Relaxed point defects in OCs2 (R-3m)

Each is one defect in a periodic cell, named by the atoms that it adds and removes. Nearby atoms may have rearranged, and its site needn't be the most stable one. Unless it was free, the lattice is the bulk crystal's, which may come from another functional.

One O vacancy (Cs32O15, charge +2), relaxed in r2SCAN+rVV10:
47
Lattice="8.2665 -4.7727 -6.464 0 9.5453 -6.464 8.2665 4.7727 6.464" pbc="T T T"
Cs 8.267 -2.212 -8.058
Cs 14.287 8.247 -8.068
Cs 2.244 8.25 -8.065
Cs 6.164 1.194 -7.972
Cs 10.369 1.196 -7.971
Cs 4.119 4.73 -7.965
Cs 12.413 4.73 -7.966
Cs 8.27 4.769 -8.008
Cs 6.228 8.379 -7.968
Cs 10.305 8.378 -7.968
O 8.265 2.359 -6.528
O 6.178 5.98 -6.528
O 10.36 5.98 -6.522
Cs 6.239 3.605 -4.96
Cs 10.295 3.603 -4.959
Cs 8.266 7.122 -4.96
Cs 8.267 0.055 -4.92
Cs 4.181 7.139 -4.923
Cs 12.358 7.135 -4.918
Cs 4.179 2.412 -1.562
Cs 12.352 2.41 -1.562
Cs 8.269 9.492 -1.554
Cs 8.267 2.427 -1.515
Cs 6.238 5.944 -1.515
Cs 10.296 5.942 -1.515
O 3.971 0.005 -0.009
O 8.266 0.001 -0.007
O 12.562 0 -0.007
O 1.985 3.441 -0.009
O 14.549 3.436 -0.008
O 6.174 3.569 0.047
O 10.359 3.567 0.049
O 4.133 7.161 -0.006
O 8.269 7.189 0.049
O 12.402 7.159 -0.007
O 6.286 10.879 -0.007
O 10.255 10.879 -0.006
Cs 6.227 1.169 1.487
Cs 10.306 1.168 1.487
Cs 4.12 4.819 1.488
Cs 8.266 4.78 1.526
Cs 12.416 4.817 1.487
Cs 6.166 8.355 1.49
Cs 10.372 8.354 1.488
Cs 2.245 1.298 1.592
Cs 14.294 1.291 1.591
Cs 8.27 11.759 1.575

One interstitial O atom (Cs32O17, charge -2), relaxed in r2SCAN+rVV10:
49
Lattice="8.2665 -4.7727 -6.464 0 9.5453 -6.464 8.2665 4.7727 6.464" pbc="T T T"
Cs 6.349 8.353 -8.077
Cs 6.234 1.173 -7.989
Cs 4.136 4.801 -8
Cs 8.395 4.838 -7.877
Cs 12.401 4.92 -7.903
Cs 10.475 8.278 -7.896
Cs 14.33 8.277 -7.892
O 6.203 -1.188 -6.464
O 4.136 2.387 -6.464
O 8.266 2.386 -6.465
O 12.403 2.385 -6.45
O 6.198 5.96 -6.47
O 8.271 9.544 -6.464
O 10.256 5.923 -6.09
O 14.546 5.929 -6.087
O 12.398 9.639 -6.072
Cs 8.395 -0.068 -5.054
Cs 4.135 7.309 -5.061
Cs 6.343 -3.579 -4.862
Cs 10.407 3.469 -4.86
Cs 6.235 3.601 -4.938
Cs 0.069 7.283 -4.863
Cs 8.202 7.283 -4.86
Cs 12.399 7.162 -4.751
O 4.139 11.921 -3.23
Cs 4.136 2.386 -1.721
Cs 8.334 2.261 -1.607
Cs 16.466 2.259 -1.604
Cs 2.147 6.083 -1.6
Cs 6.124 6.084 -1.604
Cs 10.186 13.126 -1.612
Cs 10.306 5.948 -1.53
Cs 12.402 2.241 -1.405
Cs 8.138 9.616 -1.416
O 4.137 -0.095 -0.405
O 1.99 3.622 -0.384
O 6.284 3.628 -0.382
O 0.004 0.001 0.003
O 10.338 3.587 -0.004
O 8.272 7.161 -0.006
O 10.338 10.735 -0.009
Cs 2.209 1.273 1.421
Cs 6.063 1.272 1.418
Cs 4.138 4.614 1.437
Cs 8.145 4.709 1.409
Cs 12.404 4.741 1.526
Cs 10.304 8.377 1.522
Cs 10.19 1.197 1.603
Cs 6.132 8.244 1.602

One interstitial O atom (Cs32O17, charge -1, atomic moments summing to 0.9 μB), relaxed in r2SCAN+rVV10:
49
Lattice="8.2665 -4.7727 -6.464 0 9.5453 -6.464 8.2665 4.7727 6.464" pbc="T T T"
Cs 10.375 1.282 -8.071
Cs 6.306 8.338 -8.076
Cs 6.227 1.177 -7.982
Cs 4.136 4.8 -7.985
Cs 8.368 4.825 -7.897
Cs 12.4 4.885 -7.843
Cs 10.436 8.288 -7.84
Cs 14.371 8.294 -7.833
O 6.209 -1.203 -6.465
O 4.135 2.387 -6.465
O 8.283 2.386 -6.462
O 12.403 2.387 -6.456
O 6.21 5.977 -6.464
O 10.283 5.934 -6.137
O 14.519 5.935 -6.131
O 12.398 9.608 -6.123
Cs 8.373 -0.057 -5.036
Cs 4.133 7.288 -5.044
Cs 6.309 -3.571 -4.86
Cs 10.373 3.497 -4.855
Cs 6.225 3.598 -4.948
Cs 8.212 7.246 -4.862
Cs 0.062 7.25 -4.863
Cs 12.401 7.162 -4.732
O 4.139 11.923 -3.234
Cs 4.135 2.385 -1.738
Cs 8.325 2.302 -1.607
Cs 16.476 2.294 -1.604
Cs 6.16 6.055 -1.609
Cs 10.225 13.115 -1.61
Cs 10.313 5.952 -1.521
Cs 12.404 2.259 -1.428
Cs 8.164 9.605 -1.434
O 4.139 -0.064 -0.354
O 2.019 3.615 -0.339
O 6.255 3.615 -0.333
O 0.002 0 0.001
O 8.269 0 -0.003
O 10.328 3.57 -0.008
O 8.254 7.162 -0.007
O 10.329 10.749 -0.006
Cs 2.168 1.253 1.362
Cs 6.102 1.257 1.366
Cs 4.138 4.657 1.379
Cs 8.169 4.722 1.425
Cs 12.401 4.746 1.516
Cs 10.31 8.372 1.514
Cs 10.232 1.208 1.606
Cs 6.168 8.269 1.609

One interstitial Cs atom (Cs33O16, charge +1), loosely relaxed in r2SCAN+rVV10:
49
Lattice="8.2665 -4.7727 -6.464 0 9.5453 -6.464 8.2665 4.7727 6.464" pbc="T T T"
Cs 9.676 5.556 -11.355
Cs 8.162 4.71 -7.954
Cs 8.317 -2.267 -7.916
Cs 10.242 1.094 -7.944
Cs 6.196 1.188 -7.921
Cs 4.132 4.763 -7.925
Cs 2.197 8.324 -7.932
Cs 6.075 8.311 -7.945
O 10.299 5.951 -6.556
O 6.207 -1.202 -6.38
O 4.135 2.39 -6.431
O 8.284 2.39 -6.391
O 2.059 5.976 -6.387
O 6.213 5.983 -6.39
O 10.431 -1.229 -6.041
O 4.132 9.654 -6.037
Cs 10.281 3.733 -5.018
Cs 8.37 7.047 -5.012
Cs 12.403 7.164 -5.047
Cs 12.393 0.825 -4.907
Cs 6.181 3.57 -4.895
Cs 6.87 10.313 -4.902
Cs 8.236 0.032 -4.783
Cs 4.14 7.118 -4.786
Cs 4.138 9.587 -1.651
Cs 10.366 -1.204 -1.632
Cs 8.224 2.511 -1.464
Cs 12.404 2.493 -1.483
Cs 6.289 5.861 -1.473
Cs 10.337 5.961 -1.458
Cs 8.368 9.489 -1.503
Cs 4.129 2.377 -1.336
O 8.334 -0.048 -0.368
O 4.129 7.254 -0.384
O 12.405 0.041 -0.064
O 6.24 10.724 -0.082
O 10.331 3.568 0.084
O 8.255 7.163 0.071
O 6.106 3.529 0.411
Cs 10.466 1.17 1.458
Cs 14.33 1.176 1.464
Cs 6.255 8.493 1.451
Cs 8.176 11.821 1.46
Cs 12.4 4.807 1.578
Cs 10.355 8.339 1.575
Cs 8.297 4.796 1.677
Cs 4.141 2.41 2.034
Cs 6.183 3.573 4.832
O 8.201 4.728 6.124

O in place of one Cs atom (Cs31O17, charge -3), loosely relaxed in r2SCAN+rVV10:
48
Lattice="8.2665 -4.7727 -6.464 0 9.5453 -6.464 8.2665 4.7727 6.464" pbc="T T T"
Cs 8.266 2.657 -11.452
O 8.259 6.377 -9.519
Cs 2.155 8.335 -8.083
Cs 14.385 8.338 -8.08
Cs 8.267 -2.303 -8.029
Cs 6.32 1.356 -7.853
Cs 10.213 1.354 -7.845
Cs 4.214 4.844 -7.824
Cs 12.319 4.838 -7.815
Cs 6.42 8.055 -7.687
Cs 10.118 8.051 -7.68
Cs 8.267 4.986 -7.127
O 4.076 2.368 -6.376
O 12.458 2.368 -6.372
O 8.262 2.23 -6.071
O 5.744 5.795 -5.862
O 10.797 5.8 -5.843
Cs 6.256 -3.527 -4.911
Cs 10.275 -3.519 -4.903
Cs 2.086 3.702 -4.883
Cs 14.448 3.704 -4.881
Cs 3.932 7.362 -4.776
Cs 12.618 7.371 -4.771
Cs 8.268 -0.251 -4.714
Cs 6.096 3.442 -4.632
Cs 10.436 3.435 -4.627
Cs 4.098 2.345 -1.486
Cs 12.443 2.346 -1.494
Cs 8.263 2.44 -1.511
Cs 6.202 6.04 -1.514
Cs 10.33 6.046 -1.528
Cs 8.273 9.571 -1.531
O 4.172 -0.049 -0.174
O 12.354 -0.048 -0.183
O 2.071 3.699 -0.111
O 14.463 3.701 -0.11
O 6.17 3.635 0.024
O 10.367 3.644 0.003
O 6.287 10.779 0.002
O 10.252 10.781 0.012
O 8.269 0.3 0.063
O 8.265 7.215 0.119
Cs 6.142 1.119 1.505
Cs 10.399 1.127 1.499
Cs 4.079 4.739 1.535
Cs 12.45 4.735 1.532
Cs 8.271 4.763 1.537
O 8.271 4.779 6.12

O in place of one Cs atom (Cs31O17, charge -2, atomic moments summing to 0.9 μB), loosely relaxed in r2SCAN+rVV10:
48
Lattice="8.2665 -4.7727 -6.464 0 9.5453 -6.464 8.2665 4.7727 6.464" pbc="T T T"
O 8.298 6.763 -9.529
Cs 8.264 -2.333 -8.094
Cs 2.196 8.307 -7.998
Cs 14.33 8.315 -7.999
Cs 6.287 1.333 -7.874
Cs 10.246 1.335 -7.875
Cs 4.131 4.785 -7.89
Cs 12.391 4.791 -7.887
Cs 6.344 8.19 -7.672
Cs 10.196 8.191 -7.648
Cs 8.268 4.894 -7.416
O 4.098 2.351 -6.393
O 4.139 9.54 -6.371
O 12.397 9.54 -6.375
O 8.268 2.334 -6.095
O 5.86 5.811 -6.135
O 10.673 5.805 -6.11
Cs 2.102 3.638 -4.852
Cs 14.425 3.644 -4.855
Cs 6.213 10.725 -4.853
Cs 10.326 10.72 -4.862
Cs 8.271 -0.177 -4.821
Cs 4.048 7.211 -4.763
Cs 12.495 7.221 -4.761
Cs 6.107 3.547 -4.699
Cs 10.429 3.538 -4.689
Cs 4.19 2.323 -1.461
Cs 12.351 2.314 -1.461
Cs 8.267 2.463 -1.497
Cs 6.231 6.014 -1.463
Cs 10.306 6.016 -1.469
Cs 8.267 9.525 -1.471
O 2.091 3.651 -0.174
O 14.445 3.654 -0.169
O 8.259 0.326 0.074
O 6.167 3.642 0.075
O 10.368 3.644 0.067
O 4.17 7.126 0.066
O 6.271 10.748 0.061
O 10.26 10.748 0.071
O 8.265 7.185 0.182
Cs 1.981 1.235 1.461
Cs 14.556 1.234 1.462
Cs 4.062 4.748 1.543
Cs 12.47 4.743 1.543
Cs 8.262 12.096 1.5
Cs 8.269 4.744 1.613
O 8.268 4.723 6.118

Cs in place of one O atom (Cs33O15, charge +1), relaxed in r2SCAN+rVV10:
48
Lattice="8.2665 -4.7727 -6.464 0 9.5453 -6.464 8.2665 4.7727 6.464" pbc="T T T"
Cs 8.267 -1.659 -8.283
Cs 2.658 8.002 -8.281
Cs 13.898 8.018 -8.264
Cs 6.204 1.284 -7.859
Cs 10.336 1.282 -7.861
Cs 4.215 4.732 -7.86
Cs 12.316 4.74 -7.854
Cs 6.264 8.306 -7.857
Cs 10.275 8.301 -7.851
Cs 8.27 4.775 -7.72
Cs 8.311 -4.696 -6.454
O 6.314 -1.38 -6.46
O 10.22 -1.387 -6.461
O 4.139 2.39 -6.464
O 8.27 2.293 -6.261
O 6.117 6.018 -6.247
O 10.41 6.016 -6.231
Cs 8.272 -0.14 -4.82
Cs 6.189 3.577 -4.804
Cs 10.349 3.571 -4.801
Cs 3.998 7.235 -4.833
Cs 8.264 7.19 -4.802
Cs 12.531 7.232 -4.826
Cs 8.268 2.363 -1.686
Cs 6.183 5.974 -1.687
Cs 10.353 5.974 -1.687
Cs 8.263 9.681 -1.666
Cs 3.995 2.307 -1.648
Cs 12.54 2.309 -1.648
O 6.122 3.536 -0.244
O 10.413 3.538 -0.249
O 8.267 7.242 -0.248
O 3.903 0.004 0.001
O 8.267 0.001 -0.011
O 12.611 0.003 0.003
O 4.132 7.162 -0.006
O 6.298 10.898 -0.014
O 10.223 10.905 -0.02
Cs 8.272 4.781 1.234
Cs 6.282 1.256 1.376
Cs 10.265 1.253 1.374
Cs 4.229 4.823 1.378
Cs 12.32 4.814 1.377
Cs 6.212 8.268 1.373
Cs 10.323 8.272 1.372
Cs 13.865 1.541 1.812
Cs 2.702 1.563 1.823
Cs 8.263 11.254 1.782

Cs in place of one O atom (Cs33O15, charge +3), relaxed in r2SCAN+rVV10:
48
Lattice="8.2665 -4.7727 -6.464 0 9.5453 -6.464 8.2665 4.7727 6.464" pbc="T T T"
Cs 8.262 -1.638 -8.332
Cs 2.633 7.99 -8.309
Cs 13.936 8.015 -8.283
Cs 8.27 4.78 -8.055
Cs 6.108 1.248 -7.948
Cs 10.427 1.243 -7.944
Cs 4.129 4.673 -7.946
Cs 12.412 4.681 -7.94
Cs 6.264 8.411 -7.938
Cs 10.278 8.412 -7.932
O 8.267 2.337 -6.572
O 6.156 5.998 -6.566
O 10.373 5.993 -6.562
O 12.394 2.389 -6.451
O 8.265 9.542 -6.462
O 4.144 2.391 -6.446
Cs 6.27 3.627 -4.952
Cs 10.267 3.625 -4.953
Cs 8.266 7.089 -4.956
Cs 8.266 -0.018 -4.931
Cs 4.102 7.174 -4.935
Cs 12.423 7.167 -4.931
Cs 12.431 2.367 -1.552
Cs 8.265 9.54 -1.562
Cs 4.096 2.368 -1.548
Cs 8.267 2.46 -1.509
Cs 6.265 5.923 -1.504
Cs 10.272 5.923 -1.502
Cs 0.076 0.156 -0.068
O 3.738 0.001 -0.009
O 12.752 -0.003 -0.009
O 1.881 3.274 -0.011
O 14.643 3.287 -0.019
O 6.345 10.967 -0.016
O 10.179 10.982 -0.026
O 6.16 3.553 0.094
O 10.373 3.555 0.093
O 8.271 7.187 0.092
Cs 6.262 1.136 1.461
Cs 10.281 1.134 1.458
Cs 12.427 4.848 1.464
Cs 4.119 4.86 1.469
Cs 6.127 8.345 1.462
Cs 10.409 8.349 1.46
Cs 8.27 4.774 1.595
Cs 2.647 1.537 1.843
Cs 13.925 1.504 1.815
Cs 8.261 11.358 1.773

Cs in place of one O atom (Cs33O15, charge +2, atomic moments summing to 0.2 μB), relaxed in r2SCAN+rVV10:
48
Lattice="8.2665 -4.7727 -6.464 0 9.5453 -6.464 8.2665 4.7727 6.464" pbc="T T T"
Cs 8.116 -1.421 -8.368
Cs 2.555 7.942 -8.273
Cs 14.161 8.164 -8.123
Cs 10.448 1.261 -7.982
Cs 6.036 1.373 -7.982
Cs 8.271 4.785 -7.952
Cs 4.125 4.67 -7.947
Cs 12.406 4.726 -7.889
Cs 6.205 8.382 -7.942
Cs 10.31 8.353 -7.924
O 8.271 2.235 -6.574
O 10.065 -1.635 -6.454
O 6.113 5.994 -6.484
O 4.127 2.399 -6.386
O 10.35 5.956 -6.383
O 3.778 9.495 -6.441
O 12.532 9.516 -6.449
Cs 8.24 -0.08 -4.92
Cs 6.257 3.599 -4.933
Cs 10.248 3.556 -4.925
Cs 8.231 7.117 -4.932
Cs 12.388 7.147 -4.882
Cs 4.077 7.15 -4.899
Cs 8.221 2.43 -1.56
Cs 12.399 2.354 -1.592
Cs 6.218 5.863 -1.555
Cs 8.262 9.506 -1.6
Cs 4.043 2.312 -1.546
Cs 10.308 5.918 -1.547
O 8.258 -0.006 -0.085
O 8.239 7.155 -0.09
Cs 0.488 0.604 -0.024
O 14.511 3.394 -0.039
O 10.36 3.511 -0.036
O 4.125 7.139 -0.015
O 6.264 10.837 -0.006
O 10.239 10.799 -0.038
O 6.047 3.486 0.106
Cs 10.291 1.135 1.441
Cs 6.166 8.344 1.41
Cs 6.453 1.148 1.517
Cs 8.282 4.778 1.466
Cs 12.392 4.802 1.464
Cs 4.175 4.946 1.521
Cs 10.338 8.325 1.465
Cs 13.985 1.428 1.741
Cs 8.27 11.549 1.655
Cs 3.008 1.62 1.929
